Relaxed structures: P4/mmm MnPd(110) on Pnma SrGd2O4(100)

3 cells of MnPd(110) on 1 of SrGd2O4(100), with [001] along [010]; the film is strained by −0.6% and −4.1% in the plane and +2.6% along its normal. The learned potential PET-MAD placed the film on the substrate, for up to three pairs of terminations. DFT then relaxed up to 6 Å on each side of the interface, with the rest of the substrate held and the rest of the film rigid, and the same atoms of each slab alone.

The interface (16 Gd, 18 Mn, 32 O, 18 Pd and 8 Sr atoms), relaxed in r2SCAN+rVV10:
92
Lattice="3.4505 0 0 0 11.9805 0 0 0 46.08" pbc="T T F"
Sr 0.867 7.939 7.118
O 2.589 9.642 7.352
O 2.587 6.229 8.031
Gd 0.861 10.694 8.562
O 0.863 0.871 8.742
Gd 0.864 4.712 8.763
O 2.589 3.558 9.352
O 0.864 8.555 9.544
Gd 2.588 1.353 10.004
O 2.588 11.008 10.107
Gd 2.589 7.381 10.17
O 0.861 5.789 10.627
O 0.863 2.147 11.521
Sr 2.588 4.106 11.907
Sr 0.864 10.271 11.859
O 2.588 8.071 12.251
O 2.588 11.764 13.059
Gd 0.863 7.316 13.538
Gd 0.863 1.348 13.623
O 0.863 5.039 13.642
O 2.588 2.597 14.263
O 0.863 9.384 14.477
O 2.588 6.941 15.098
Gd 2.588 10.633 15.117
Gd 2.588 4.664 15.202
O 0.863 0.216 15.681
O 0.863 3.839 16.524
Sr 2.588 1.79 16.883
Sr 0.863 7.78 16.884
O 2.588 9.829 17.243
O 2.588 6.207 18.086
Gd 0.863 4.642 18.65
Gd 0.863 10.654 18.565
O 0.863 0.951 18.669
O 2.588 3.394 19.29
O 0.863 8.587 19.505
Gd 2.588 7.338 20.145
O 2.588 11.03 20.125
Gd 2.588 1.326 20.229
O 0.863 5.774 20.708
O 0.863 2.145 21.534
Sr 2.588 4.254 21.947
Sr 0.862 10.139 21.906
O 2.588 8.185 22.267
O 2.588 11.764 23.219
Gd 0.863 1.308 23.564
Gd 0.863 7.42 23.741
O 0.863 5.103 23.761
O 2.588 2.657 24.178
O 0.863 9.586 24.425
O 2.588 7.004 25.115
Gd 2.588 4.854 25.278
Gd 2.588 10.569 25.291
O 0.863 0.26 25.807
Sr 2.588 1.903 26.425
O 0.863 3.816 26.587
Mn 0.864 7.906 28.431
Mn 0.864 3.929 28.518
Mn 0.864 11.815 28.503
Pd 2.589 9.872 28.649
Pd 2.589 5.915 28.784
Pd 2.589 1.863 29.09
Mn 0.864 5.89 30.741
Pd 2.589 7.888 30.71
Mn 0.864 9.847 30.691
Pd 2.589 3.923 30.8
Pd 2.589 11.802 30.794
Mn 0.864 1.889 30.918
Mn 0.864 3.901 32.849
Pd 2.589 5.897 32.847
Mn 0.864 7.873 32.803
Pd 2.589 9.85 32.829
Mn 0.864 11.843 32.84
Pd 2.589 1.879 32.899
Mn 0.864 1.881 34.916
Pd 2.589 3.877 34.916
Mn 0.864 5.874 34.916
Pd 2.589 7.871 34.916
Mn 0.864 9.867 34.916
Pd 2.589 11.864 34.916
Pd 2.589 1.881 36.978
Mn 0.864 3.877 36.978
Pd 2.589 5.874 36.978
Mn 0.864 7.871 36.978
Pd 2.589 9.867 36.978
Mn 0.864 11.864 36.978
Mn 0.864 1.881 39.04
Pd 2.589 3.877 39.04
Mn 0.864 5.874 39.04
Pd 2.589 7.871 39.04
Mn 0.864 9.867 39.04
Pd 2.589 11.864 39.04

The slab of Pnma SrGd2O4(100) alone (16 Gd, 32 O and 8 Sr atoms), relaxed in r2SCAN+rVV10:
56
Lattice="3.4505 0 0 0 11.9805 0 0 0 33.6" pbc="T T F"
Sr 0.867 7.939 7.037
O 2.589 9.642 7.272
O 2.587 6.229 7.951
Gd 0.861 10.694 8.482
O 0.863 0.871 8.661
Gd 0.864 4.712 8.682
O 2.589 3.558 9.271
O 0.864 8.555 9.464
Gd 2.588 1.353 9.924
O 2.588 11.008 10.027
Gd 2.589 7.381 10.089
O 0.861 5.789 10.547
O 0.863 2.147 11.441
Sr 2.588 4.106 11.827
Sr 0.864 10.271 11.778
O 2.588 8.071 12.17
O 2.588 11.764 12.979
Gd 0.863 1.348 13.542
Gd 0.863 7.316 13.457
O 0.863 5.039 13.562
O 2.588 2.597 14.182
O 0.863 9.384 14.397
O 2.588 6.941 15.018
Gd 2.588 10.633 15.037
Gd 2.588 4.664 15.122
O 0.863 0.216 15.601
O 0.863 3.839 16.444
Sr 2.588 1.79 16.803
Sr 0.863 7.78 16.803
O 2.588 9.829 17.163
O 2.588 6.207 18.006
Gd 0.863 10.654 18.484
O 0.863 0.951 18.589
Gd 0.863 4.642 18.569
O 2.588 3.394 19.209
O 0.863 8.587 19.424
O 2.588 11.03 20.045
Gd 2.588 1.326 20.149
Gd 2.588 7.338 20.064
O 0.863 5.774 20.628
O 0.863 2.137 21.474
Sr 2.588 4.268 21.845
Sr 0.863 10.094 21.796
O 2.588 8.17 22.185
O 2.588 11.751 23.095
Gd 0.862 1.381 23.552
O 0.862 4.988 23.623
Gd 0.863 7.331 23.685
O 2.588 2.55 24.243
O 0.862 9.532 24.358
O 2.588 6.881 25.01
Gd 2.588 10.677 24.991
Gd 2.588 4.701 25.211
O 0.862 0.237 25.747
O 0.862 3.653 26.45
Sr 2.587 1.925 26.625

The strained slab of P4/mmm MnPd(110) alone (18 Mn and 18 Pd atoms), relaxed in r2SCAN+rVV10:
36
Lattice="3.4505 0 0 0 11.9805 0 0 0 24" pbc="T T F"
Mn 0.865 3.848 6.776
Mn 0.865 7.842 6.776
Mn 0.865 11.835 6.776
Pd 2.59 1.851 6.918
Pd 2.59 5.845 6.918
Pd 2.59 9.838 6.918
Mn 0.865 1.85 8.898
Pd 2.59 3.847 8.904
Mn 0.865 5.844 8.898
Pd 2.59 7.841 8.904
Mn 0.865 9.837 8.898
Pd 2.59 11.834 8.904
Pd 2.59 1.851 10.968
Mn 0.864 3.847 10.963
Pd 2.59 5.844 10.968
Mn 0.864 7.841 10.963
Pd 2.59 9.838 10.968
Mn 0.864 11.834 10.963
Mn 0.864 1.851 13.031
Pd 2.59 3.848 13.031
Mn 0.864 5.844 13.031
Pd 2.59 7.841 13.031
Mn 0.864 9.838 13.031
Pd 2.59 11.835 13.031
Pd 2.59 1.851 15.093
Mn 0.864 3.848 15.093
Pd 2.59 5.844 15.093
Mn 0.864 7.841 15.093
Pd 2.59 9.838 15.093
Mn 0.864 11.835 15.093
Mn 0.864 1.851 17.155
Pd 2.59 3.848 17.155
Mn 0.864 5.844 17.155
Pd 2.59 7.841 17.155
Mn 0.864 9.838 17.155
Pd 2.59 11.835 17.155
